Relaxed structures: R-3m CuRhO2(01-12) on I-4 ZnAl2Te4(001)

4 cells of CuRhO2(01-12) on 2 of ZnAl2Te4(001), with [2-1-10] along [010]; the film is strained by +0.8% and −2.2% in the plane and +0.4% along its normal. The learned potential PET-MAD placed the film on the substrate, for up to three pairs of terminations. DFT then relaxed up to 6 Å on each side of the interface, with the rest of the substrate held and the rest of the film rigid, and the same atoms of each slab alone.

The interface (16 Al, 36 Cu, 72 O, 36 Rh, 32 Te and 8 Zn atoms), relaxed in r2SCAN+rVV10:
200
Lattice="0 6.006 0 -12.012 0 0 0 0 57.6" pbc="T T F"
Te -7.441 4.463 6.55
Te -10.575 1.532 6.551
Te -4.665 1.63 6.715
Te -1.356 4.383 6.708
Al -3.009 0.003 7.757
Zn -9.013 3.003 8.029
Al -11.75 0.001 8.161
Al -6.274 6.001 8.163
Zn -3.006 3.006 8.294
Te -1.563 1.28 9.793
Te -7.636 1.472 9.832
Te -10.383 4.535 9.831
Te -4.441 4.733 9.796
Al -6.006 3.003 11.169
Al 0 3.003 11.169
Te -10.422 1.434 12.558
Te -4.416 1.434 12.558
Te -7.596 4.572 12.558
Te -1.59 4.572 12.558
Zn -6.006 0 14.128
Zn 0 0 14.128
Al -9.009 3.003 14.128
Al -3.003 3.003 14.128
Te -7.44 1.59 15.698
Te -1.434 1.59 15.698
Te -10.578 4.416 15.698
Te -4.572 4.416 15.698
Al -9.009 0 17.087
Al -3.003 0 17.087
Te -10.599 1.569 18.476
Te -4.593 1.569 18.476
Te -7.419 4.437 18.476
Te -1.413 4.437 18.476
Al -6.006 0 20.046
Al 0 0 20.046
Zn -9.009 3.003 20.046
Zn -3.003 3.003 20.046
Te -7.575 1.413 21.616
Te -1.569 1.413 21.616
Te -10.443 4.593 21.616
Te -4.437 4.593 21.616
Al -6.006 3.003 23.005
Al 0 3.003 23.005
Te -10.37 1.423 24.334
Te -1.661 4.532 24.349
Te -7.618 4.638 24.316
Te -4.345 1.476 24.39
Zn -0.178 0.127 25.797
Al -8.986 3.048 25.899
Zn -5.932 5.992 25.878
Al -2.925 2.973 26.129
Te -7.325 1.666 27.38
Te -10.815 4.317 27.424
Te -4.765 4.28 27.507
Te -1.374 1.48 27.586
Al -9.445 0.408 28.141
O -9.072 2.886 29.77
O -3.055 2.902 29.751
O -9.018 5.852 29.774
O -3.063 5.918 29.821
Rh -10.352 1.399 30.149
Rh -10.342 4.351 30.134
Rh -4.293 4.408 30.093
Rh -4.267 1.417 30.205
Cu -7.397 2.903 30.447
Cu -1.387 2.912 30.416
Cu -1.386 5.878 30.443
Cu -7.333 5.865 30.471
O -11.601 2.879 30.737
O -5.591 2.918 30.74
O -11.607 5.88 30.749
O -5.555 5.906 30.746
O -9.858 4.373 32.139
O -3.849 4.388 32.145
O -3.859 1.396 32.156
O -9.845 1.35 32.261
Cu -2.073 1.39 32.634
Rh -11.099 2.865 32.72
Rh -5.101 2.897 32.713
Cu -8.09 4.37 32.664
Cu -2.092 4.369 32.677
Rh -11.109 5.868 32.72
Rh -5.092 5.886 32.716
Cu -8.099 1.374 32.759
O -6.351 1.385 33.29
O -0.351 1.37 33.285
O -6.354 4.391 33.282
O -0.357 4.364 33.28
O -10.648 2.872 34.717
O -4.641 2.872 34.717
O -10.648 5.875 34.717
O -4.641 5.875 34.717
Rh -11.908 1.374 35.276
Rh -5.902 1.374 35.276
Cu -8.904 2.87 35.27
Cu -2.898 2.87 35.27
Rh -11.908 4.377 35.276
Rh -5.902 4.377 35.276
Cu -8.904 5.873 35.27
Cu -2.898 5.873 35.27
O -7.164 2.878 35.834
O -1.158 2.878 35.834
O -7.164 5.881 35.834
O -1.158 5.881 35.834
O -11.445 1.37 37.268
O -5.439 1.37 37.268
O -11.445 4.373 37.268
O -5.439 4.373 37.268
Cu -9.702 1.369 37.822
Cu -3.696 1.369 37.822
Rh -6.7 2.875 37.827
Rh -0.694 2.875 37.827
Cu -9.702 4.372 37.822
Cu -3.696 4.372 37.822
Rh -6.7 5.878 37.827
Rh -0.694 5.878 37.827
O -7.961 1.376 38.385
O -1.955 1.376 38.385
O -7.961 4.379 38.385
O -1.955 4.379 38.385
O -6.236 2.872 39.819
O -0.23 2.872 39.819
O -6.236 5.875 39.819
O -0.23 5.875 39.819
Rh -7.497 1.374 40.379
Rh -1.491 1.374 40.379
Cu -10.499 2.87 40.373
Cu -4.493 2.87 40.373
Rh -7.497 4.377 40.379
Rh -1.491 4.377 40.379
Cu -10.499 5.873 40.373
Cu -4.493 5.873 40.373
O -8.759 2.878 40.937
O -2.753 2.878 40.937
O -8.759 5.881 40.937
O -2.753 5.881 40.937
O -7.034 1.37 42.37
O -1.028 1.37 42.37
O -7.034 4.373 42.37
O -1.028 4.373 42.37
Cu -11.296 1.369 42.924
Cu -5.29 1.369 42.924
Rh -8.295 2.875 42.93
Rh -2.289 2.875 42.93
Cu -11.296 4.372 42.924
Cu -5.29 4.372 42.924
Rh -8.295 5.878 42.93
Rh -2.289 5.878 42.93
O -9.556 1.376 43.488
O -3.55 1.376 43.488
O -9.556 4.379 43.488
O -3.55 4.379 43.488
O -7.831 2.872 44.922
O -1.825 2.872 44.922
O -7.831 5.875 44.922
O -1.825 5.875 44.922
Rh -9.092 1.374 45.481
Rh -3.086 1.374 45.481
Cu -6.088 2.87 45.475
Cu -0.082 2.87 45.475
Rh -9.092 4.377 45.481
Rh -3.086 4.377 45.481
Cu -6.088 5.873 45.475
Cu -0.082 5.873 45.475
O -10.354 2.878 46.039
O -4.348 2.878 46.039
O -10.354 5.881 46.039
O -4.348 5.881 46.039
O -8.658 1.373 47.486
O -2.652 1.373 47.486
O -8.658 4.376 47.486
O -2.652 4.376 47.486
Rh -9.913 2.874 48.045
Rh -3.907 2.874 48.045
Rh -9.913 5.877 48.045
Rh -3.907 5.877 48.045
Cu -6.938 1.371 48.132
Cu -0.932 1.371 48.132
Cu -6.938 4.374 48.132
Cu -0.932 4.374 48.132
O -11.163 1.372 48.611
O -5.157 1.372 48.611
O -11.163 4.375 48.611
O -5.157 4.375 48.611
O -9.465 2.871 50.035
O -3.459 2.871 50.035
O -9.465 5.874 50.035
O -3.459 5.874 50.035
Cu -7.668 2.868 50.38
Cu -1.662 2.868 50.38
Cu -7.668 5.871 50.38
Cu -1.662 5.871 50.38
Rh -10.8 1.369 50.576
Rh -4.794 1.369 50.576
Rh -10.8 4.372 50.576
Rh -4.794 4.372 50.576
O -12.002 2.871 51.058
O -5.996 2.871 51.058
O -12.002 5.874 51.058
O -5.996 5.874 51.058

The strained slab of R-3m CuRhO2(01-12) alone (36 Cu, 72 O and 36 Rh atoms), relaxed in r2SCAN+rVV10:
144
Lattice="0 6.006 0 -12.012 0 0 0 0 34.56" pbc="T T F"
O -9.009 2.887 6.631
O -3.003 2.887 6.631
O -9.009 5.89 6.631
O -3.003 5.89 6.631
Rh -10.212 1.385 7.092
Rh -4.206 1.385 7.092
Rh -10.212 4.388 7.092
Rh -4.206 4.388 7.092
Cu -7.333 2.887 7.289
Cu -1.327 2.887 7.289
Cu -7.333 5.89 7.289
Cu -1.327 5.89 7.289
O -11.546 2.887 7.632
O -5.54 2.887 7.632
O -11.546 5.89 7.632
O -5.54 5.89 7.632
O -9.845 1.385 9.052
O -3.84 1.385 9.052
O -9.845 4.388 9.052
O -3.84 4.388 9.052
Cu -8.058 1.385 9.509
Cu -2.052 1.385 9.509
Cu -8.058 4.388 9.509
Cu -2.052 4.388 9.509
Rh -11.096 2.886 9.613
Rh -5.09 2.886 9.613
Rh -11.096 5.889 9.613
Rh -5.09 5.889 9.613
O -6.343 1.385 10.175
O -0.337 1.385 10.175
O -6.343 4.388 10.175
O -0.337 4.388 10.175
O -10.651 2.882 11.618
O -4.645 2.882 11.618
O -10.651 5.885 11.618
O -4.645 5.885 11.618
Rh -11.912 1.385 12.177
Rh -5.906 1.385 12.177
Cu -8.908 2.881 12.171
Cu -2.902 2.881 12.171
Rh -11.912 4.388 12.177
Rh -5.906 4.388 12.177
Cu -8.908 5.884 12.171
Cu -2.902 5.884 12.171
O -7.168 2.889 12.735
O -1.162 2.889 12.735
O -7.168 5.892 12.735
O -1.162 5.892 12.735
O -11.449 1.381 14.169
O -5.443 1.381 14.169
O -11.449 4.384 14.169
O -5.443 4.384 14.169
Cu -9.706 1.379 14.723
Cu -3.7 1.379 14.723
Rh -6.704 2.886 14.728
Rh -0.698 2.886 14.728
Cu -9.706 4.382 14.723
Cu -3.7 4.382 14.723
Rh -6.704 5.889 14.728
Rh -0.698 5.889 14.728
O -7.965 1.387 15.286
O -1.959 1.387 15.286
O -7.965 4.39 15.286
O -1.959 4.39 15.286
O -6.24 2.882 16.72
O -0.234 2.882 16.72
O -6.24 5.885 16.72
O -0.234 5.885 16.72
Rh -7.501 1.385 17.279
Rh -1.495 1.385 17.279
Cu -10.503 2.881 17.274
Cu -4.497 2.881 17.274
Rh -7.501 4.388 17.279
Rh -1.495 4.388 17.279
Cu -10.503 5.884 17.274
Cu -4.497 5.884 17.274
O -8.763 2.889 17.837
O -2.757 2.889 17.837
O -8.763 5.892 17.837
O -2.757 5.892 17.837
O -7.038 1.381 19.271
O -1.032 1.381 19.271
O -7.038 4.384 19.271
O -1.032 4.384 19.271
Cu -11.3 1.379 19.825
Cu -5.294 1.379 19.825
Rh -8.299 2.886 19.831
Rh -2.292 2.886 19.831
Cu -11.3 4.382 19.825
Cu -5.294 4.382 19.825
Rh -8.299 5.889 19.831
Rh -2.292 5.889 19.831
O -9.56 1.387 20.389
O -3.554 1.387 20.389
O -9.56 4.39 20.389
O -3.554 4.39 20.389
O -7.835 2.882 21.823
O -1.829 2.882 21.823
O -7.835 5.885 21.823
O -1.829 5.885 21.823
Rh -9.096 1.385 22.382
Rh -3.09 1.385 22.382
Cu -6.092 2.881 22.376
Cu -0.086 2.881 22.376
Rh -9.096 4.388 22.382
Rh -3.09 4.388 22.382
Cu -6.092 5.884 22.376
Cu -0.086 5.884 22.376
O -10.357 2.889 22.94
O -4.351 2.889 22.94
O -10.357 5.892 22.94
O -4.351 5.892 22.94
O -8.662 1.384 24.387
O -2.656 1.384 24.387
O -8.662 4.387 24.387
O -2.656 4.387 24.387
Rh -9.917 2.885 24.945
Rh -3.911 2.885 24.945
Rh -9.917 5.888 24.945
Rh -3.911 5.888 24.945
Cu -6.942 1.382 25.033
Cu -0.936 1.382 25.033
Cu -6.942 4.385 25.033
Cu -0.936 4.385 25.033
O -11.166 1.383 25.512
O -5.161 1.383 25.512
O -11.166 4.386 25.512
O -5.161 4.386 25.512
O -9.469 2.882 26.936
O -3.463 2.882 26.936
O -9.469 5.885 26.936
O -3.463 5.885 26.936
Cu -7.672 2.879 27.281
Cu -1.666 2.879 27.281
Cu -7.672 5.882 27.281
Cu -1.666 5.882 27.281
Rh -10.804 1.38 27.477
Rh -4.798 1.38 27.477
Rh -10.804 4.383 27.477
Rh -4.798 4.383 27.477
O -12.006 2.882 27.959
O -6 2.882 27.959
O -12.006 5.885 27.959
O -6 5.885 27.959
